Relaxed structures from a DFT study of interstitial H at the I1 stacking fault on (0001) in ZnO (P63mc)

They can include metastable forms and reference structures, such as a clean host or a free molecule. Learned potentials proposed many of the starting structures, and made any amorphous part.

A guest at one site (HO108Zn108, charge +1), relaxed in r2SCAN:
217
Lattice="9.7068 -5.6042 0 0 11.2085 0 -1.6178 0.934 23.4646" pbc="T T T"
Zn 9.704 -5.602 0.01
Zn 4.853 -2.801 0.012
Zn 8.086 -2.799 0.01
Zn 3.233 0.003 0.014
Zn 6.471 0.001 0.012
Zn 9.704 0 0.01
Zn 1.616 2.805 0.01
Zn 4.853 2.805 0.009
Zn 8.089 2.805 0.013
Zn 3.234 5.605 0.013
Zn 6.471 5.608 0.01
Zn 1.616 8.407 0.009
O 4.855 -2.801 1.982
O 8.09 -2.802 1.98
O 0.001 0 1.981
O 3.237 0 1.984
O 6.473 0 1.982
O 1.619 2.803 1.982
O 4.854 2.803 1.98
O 8.09 2.803 1.983
O 0.001 5.604 1.981
O 3.236 5.604 1.983
O 6.473 5.605 1.981
O 1.619 8.407 1.98
Zn 6.473 -3.736 2.611
Zn 1.618 -0.934 2.611
Zn 4.855 -0.934 2.612
Zn 8.09 -0.934 2.611
Zn 0.001 1.868 2.611
Zn 3.237 1.869 2.611
Zn 6.472 1.869 2.609
Zn 1.618 4.67 2.612
Zn 4.855 4.67 2.61
Zn 8.09 4.671 2.612
Zn 0.002 7.472 2.61
Zn 3.236 7.473 2.609
O 6.476 -3.737 4.585
O 1.622 -0.935 4.588
O 4.858 -0.935 4.588
O 8.093 -0.936 4.585
O 0.004 1.867 4.587
O 3.239 1.867 4.588
O 6.475 1.867 4.585
O 1.622 4.669 4.587
O 4.858 4.669 4.585
O 8.093 4.67 4.587
O 0.004 7.471 4.585
O 3.239 7.472 4.585
Zn 4.858 -2.804 5.207
Zn 8.093 -2.803 5.208
Zn 0.004 -0.001 5.209
Zn 3.24 -0.001 5.209
Zn 6.477 -0.001 5.207
Zn 1.622 2.801 5.209
Zn 4.858 2.801 5.208
Zn 8.093 2.8 5.206
Zn 0.003 5.604 5.207
Zn 3.24 5.604 5.206
Zn 6.474 5.604 5.207
Zn 1.622 8.405 5.208
O 4.862 -2.808 7.187
O 8.095 -2.805 7.188
O 0.006 -0.003 7.191
O 3.244 -0.003 7.192
O 6.481 -0.003 7.187
O 1.624 2.8 7.191
O 4.86 2.8 7.189
O 8.094 2.798 7.186
O 0.005 5.603 7.187
O 3.243 5.604 7.186
O 6.476 5.602 7.187
O 1.624 8.404 7.189
Zn 6.479 -3.74 7.806
Zn 1.624 -0.938 7.802
Zn 4.865 -0.94 7.796
Zn 8.097 -0.938 7.806
Zn 0.005 1.866 7.802
Zn 3.243 1.866 7.802
Zn 6.477 1.864 7.804
Zn 1.624 4.672 7.797
Zn 4.859 4.668 7.803
Zn 8.091 4.665 7.797
Zn 0.005 7.47 7.803
Zn 3.243 7.471 7.804
O 6.485 -3.743 9.791
O 1.628 -0.936 9.791
O 4.875 -0.945 9.781
O 8.103 -0.941 9.791
O 0.009 1.864 9.789
O 3.243 1.862 9.791
O 6.476 1.861 9.788
O 1.627 4.677 9.782
O 4.858 4.667 9.787
O 8.089 4.661 9.782
O 0.007 7.472 9.787
O 3.246 7.474 9.788
Zn 4.868 -2.81 10.401
Zn 8.099 -2.807 10.409
Zn 3.261 -0.014 10.37
Zn 6.487 -0.006 10.401
Zn 1.626 2.813 10.378
Zn 4.863 2.8 10.4
Zn 8.093 2.795 10.401
Zn 0.009 5.606 10.4
Zn 3.244 5.606 10.401
Zn 6.476 5.597 10.4
Zn 1.625 8.401 10.4
Zn -0.005 11.198 10.378
O 4.869 -2.809 12.395
O 8.106 -2.811 12.406
O 3.277 -0.023 12.386
O 6.486 -0.009 12.395
O 1.629 2.804 12.383
O 4.862 2.801 12.395
O 8.095 2.798 12.393
O 0.012 5.603 12.394
O 3.243 5.603 12.393
O 6.479 5.596 12.394
O 1.624 8.401 12.395
O 0.005 11.2 12.383
Zn 1.664 0.909 12.823
Zn 6.485 -1.875 13.013
Zn 4.883 0.939 12.997
Zn 8.101 0.931 13.004
Zn 0.011 3.746 13.005
Zn 3.248 3.738 13.003
Zn 6.481 3.731 13.015
Zn 1.628 6.534 13.015
Zn 4.863 6.531 13.004
Zn 8.087 6.526 13.005
Zn 0.005 9.33 13.003
Zn 3.247 9.314 12.997
H 0.536 1.559 14.642
O 1.35 1.09 14.911
O 8.118 -4.668 15.003
O 6.465 -1.863 15
O 8.087 0.917 14.989
O 4.839 0.952 14.99
O 0.014 3.712 15.003
O 6.489 3.743 15
O 3.279 3.763 14.99
O 1.622 6.521 15
O 4.868 6.55 14.989
O 0 9.291 14.99
O 3.214 9.345 14.99
Zn 6.482 0.001 15.63
Zn 4.881 2.822 15.644
Zn 8.075 2.767 15.636
Zn -0.005 5.602 15.628
Zn 3.26 5.635 15.636
Zn 6.472 5.612 15.628
Zn 1.615 8.374 15.644
Zn 4.859 8.398 15.63
Zn 8.072 -2.791 15.651
Zn 3.409 -0.099 15.699
Zn 1.692 3.002 15.748
Zn -0.135 11.045 15.749
O 4.838 -2.787 17.601
O 8.082 -2.797 17.617
O 3.21 0.016 17.6
O 6.451 0.007 17.601
O 4.851 2.809 17.612
O 8.086 2.801 17.608
O -0.008 5.603 17.602
O 3.236 5.609 17.608
O 6.47 5.613 17.602
O 1.612 8.407 17.612
O 1.624 2.82 17.661
O -0.012 11.196 17.661
Zn 8.067 -4.657 18.278
Zn 6.459 -1.86 18.253
Zn 1.599 0.946 18.274
Zn 8.079 0.931 18.251
Zn 4.851 0.951 18.269
Zn -0.022 3.75 18.278
Zn 6.474 3.746 18.253
Zn 3.261 3.759 18.292
Zn 1.612 6.533 18.253
Zn 4.852 6.55 18.251
Zn -0.006 9.309 18.292
Zn 3.221 9.335 18.269
O 8.083 -4.666 20.237
O 3.23 -1.861 20.226
O 6.466 -1.864 20.219
O 1.613 0.938 20.232
O 4.845 0.937 20.226
O 8.083 0.935 20.218
O -0.006 3.741 20.237
O 3.237 3.742 20.246
O 6.468 3.74 20.22
O 1.614 6.541 20.22
O 4.85 6.545 20.218
O -0.004 9.338 20.247
Zn 4.851 -2.798 20.867
Zn 8.08 -2.796 20.875
Zn 3.23 0.004 20.878
Zn 6.467 0.001 20.867
Zn 1.614 2.808 20.875
Zn 4.857 2.805 20.877
Zn 8.079 2.799 20.873
Zn -0.005 5.613 20.87
Zn 3.234 5.616 20.873
Zn 6.463 5.606 20.87
Zn 1.618 8.404 20.877
Zn -0.006 11.211 20.875
O 4.852 -2.799 22.834
O 8.086 -2.799 22.841
O -0.001 0.002 22.841
O 3.234 0.002 22.842
O 6.469 0.002 22.834
O 1.616 2.804 22.841
O 4.854 2.803 22.841
O 8.086 2.803 22.839
O -0.002 5.608 22.837
O 3.235 5.609 22.839
O 6.469 5.606 22.837
O 1.618 8.407 22.841

A guest at one site (HO108Zn108, charge +1), relaxed in r2SCAN:
217
Lattice="9.7068 -5.6042 0 0 11.2085 0 -1.6178 0.934 23.4646" pbc="T T T"
Zn 9.704 -5.601 0.011
Zn 8.089 -2.801 0.004
Zn 3.236 0.001 0.015
Zn 6.476 0.003 0.011
Zn 1.614 2.804 0.012
Zn 4.858 2.805 0.011
Zn 8.091 2.803 0.004
Zn 0.001 5.605 0.004
Zn 3.236 5.603 0.004
Zn 6.472 5.605 0.004
Zn 1.618 8.403 0.011
Zn 4.854 8.402 0.011
O 4.854 -2.803 1.983
O 8.09 -2.803 1.977
O 0 0.001 1.982
O 3.235 0 1.986
O 6.473 0 1.983
O 1.617 2.802 1.983
O 4.854 2.802 1.983
O 8.089 2.803 1.977
O 0.001 5.604 1.977
O 3.236 5.604 1.977
O 6.472 5.604 1.977
O 1.618 8.406 1.983
Zn 6.474 -3.737 2.608
Zn 1.617 -0.934 2.612
Zn 4.854 -0.934 2.61
Zn 8.091 -0.935 2.608
Zn 0 1.868 2.613
Zn 3.235 1.869 2.612
Zn 6.472 1.869 2.61
Zn 1.618 4.671 2.609
Zn 4.854 4.671 2.608
Zn 8.089 4.67 2.609
Zn -0.001 7.472 2.608
Zn 3.236 7.471 2.61
O 6.473 -3.736 4.585
O 1.618 -0.932 4.59
O 4.852 -0.933 4.587
O 8.09 -0.935 4.585
O 0.002 1.867 4.589
O 3.235 1.868 4.59
O 6.471 1.869 4.587
O 1.618 4.668 4.586
O 4.854 4.67 4.585
O 8.092 4.671 4.586
O 0.001 7.473 4.585
O 3.235 7.472 4.587
Zn 4.855 -2.802 5.205
Zn 8.091 -2.803 5.21
Zn 0.001 0.001 5.214
Zn 3.235 0.001 5.214
Zn 6.472 0 5.205
Zn 1.618 2.802 5.214
Zn 4.852 2.802 5.209
Zn 8.09 2.803 5.205
Zn 0.001 5.604 5.205
Zn 3.236 5.604 5.206
Zn 6.472 5.604 5.205
Zn 1.618 8.408 5.209
O 4.856 -2.801 7.186
O 8.094 -2.805 7.191
O 0.002 0.001 7.198
O 3.235 0.001 7.198
O 6.472 -0.002 7.186
O 1.618 2.801 7.198
O 4.849 2.799 7.191
O 8.088 2.803 7.186
O 0.002 5.605 7.186
O 3.235 5.605 7.187
O 6.472 5.602 7.186
O 1.618 8.412 7.191
Zn 6.473 -3.738 7.799
Zn 1.618 -0.933 7.816
Zn 4.856 -0.935 7.803
Zn 8.091 -0.934 7.799
Zn 0.002 1.867 7.817
Zn 3.235 1.867 7.816
Zn 6.471 1.867 7.798
Zn 1.618 4.672 7.804
Zn 4.853 4.67 7.799
Zn 8.088 4.669 7.804
Zn 0 7.474 7.799
Zn 3.237 7.474 7.798
O 6.475 -3.739 9.782
O 1.619 -0.927 9.809
O 4.856 -0.935 9.791
O 8.094 -0.935 9.782
O 0.007 1.865 9.809
O 3.231 1.865 9.809
O 6.47 1.866 9.782
O 1.619 4.672 9.791
O 4.851 4.669 9.782
O 8.089 4.67 9.791
O 0 7.476 9.782
O 3.238 7.476 9.782
Zn 8.086 -2.799 10.398
Zn 3.249 -0.007 10.405
Zn 6.478 -0.001 10.397
Zn 1.619 2.816 10.406
Zn 4.859 2.805 10.398
Zn 8.085 2.798 10.397
Zn -0.001 5.61 10.397
Zn 3.238 5.611 10.397
Zn 6.466 5.603 10.397
Zn 1.619 8.401 10.398
Zn 4.859 8.402 10.397
Zn -0.011 11.201 10.406
O 4.86 -2.804 12.386
O 8.086 -2.8 12.389
O 3.24 -0.002 12.433
O 6.476 -0.004 12.386
O 1.619 2.805 12.434
O 4.859 2.805 12.389
O 8.085 2.801 12.386
O 0.002 5.609 12.386
O 3.235 5.609 12.386
O 6.468 5.6 12.386
O 1.619 8.401 12.389
O -0.002 11.207 12.434
Zn 1.619 0.934 12.854
Zn 6.468 -1.866 13.016
Zn 4.881 0.946 13.004
Zn 8.09 0.934 13.005
Zn 6.476 3.738 13.016
Zn -0.022 3.753 13.004
Zn 3.26 3.753 13.004
Zn 1.619 6.534 13.016
Zn 4.854 6.538 13.005
Zn 8.064 6.55 13.004
Zn -0.002 9.312 13.004
Zn 3.239 9.312 13.004
O 6.466 -1.864 14.997
O 8.09 0.934 14.985
O 4.893 0.95 14.987
O 6.478 3.74 14.997
O -0.032 3.762 14.987
O 3.269 3.761 14.987
O 1.619 6.531 14.997
O 4.854 6.538 14.985
O 8.051 6.554 14.987
O -0.004 9.3 14.987
O 3.242 9.299 14.987
O 1.619 0.934 15.202
Zn 8.077 -2.794 15.644
Zn 3.433 -0.113 15.631
Zn 6.505 -0.006 15.64
Zn 4.868 2.81 15.644
Zn 8.069 2.778 15.64
Zn 1.619 3.025 15.631
Zn -0.009 5.635 15.64
Zn 3.247 5.635 15.64
Zn 6.44 5.598 15.64
Zn 1.619 8.391 15.644
Zn 4.876 8.382 15.64
Zn -0.193 11.097 15.631
H 1.622 0.929 16.177
O 4.851 -2.798 17.61
O 8.091 -2.802 17.611
O 0.02 0.011 17.588
O 3.217 0.012 17.588
O 6.468 0.002 17.61
O 1.619 2.781 17.589
O 4.853 2.802 17.611
O 8.093 2.806 17.61
O 0.002 5.6 17.61
O 3.236 5.6 17.61
O 6.476 5.606 17.609
O 1.619 8.408 17.611
Zn 8.091 -4.667 18.256
Zn 3.233 -1.868 18.256
Zn 6.471 -1.867 18.255
Zn 1.618 0.935 18.343
Zn 4.853 0.937 18.256
Zn 8.09 0.935 18.255
Zn -0.001 3.734 18.256
Zn 3.238 3.734 18.256
Zn 6.473 3.737 18.255
Zn 1.619 6.538 18.255
Zn 4.854 6.539 18.255
Zn 0.004 9.341 18.256
O 8.094 -4.671 20.22
O 3.235 -1.863 20.221
O 6.472 -1.868 20.222
O 4.85 0.933 20.221
O 8.09 0.935 20.221
O 0.004 3.734 20.22
O 3.233 3.734 20.221
O 6.471 3.736 20.222
O 1.618 6.539 20.222
O 4.854 6.539 20.221
O 0.002 9.345 20.221
O 1.618 0.935 20.267
Zn 4.854 -2.802 20.863
Zn 8.089 -2.801 20.864
Zn 3.249 -0.007 20.887
Zn 6.472 0.001 20.863
Zn 1.618 2.817 20.887
Zn 4.854 2.803 20.864
Zn 8.09 2.802 20.863
Zn 0 5.605 20.862
Zn 3.236 5.605 20.863
Zn 6.472 5.605 20.862
Zn 1.618 8.407 20.865
Zn -0.012 11.202 20.887
O 4.853 -2.802 22.832
O 8.09 -2.802 22.832
O -0.001 0 22.848
O 3.238 0 22.849
O 6.471 0.001 22.832
O 1.618 2.804 22.849
O 4.854 2.802 22.833
O 8.091 2.803 22.832
O 0 5.604 22.832
O 3.237 5.604 22.832
O 6.473 5.605 22.832
O 1.618 8.407 22.833
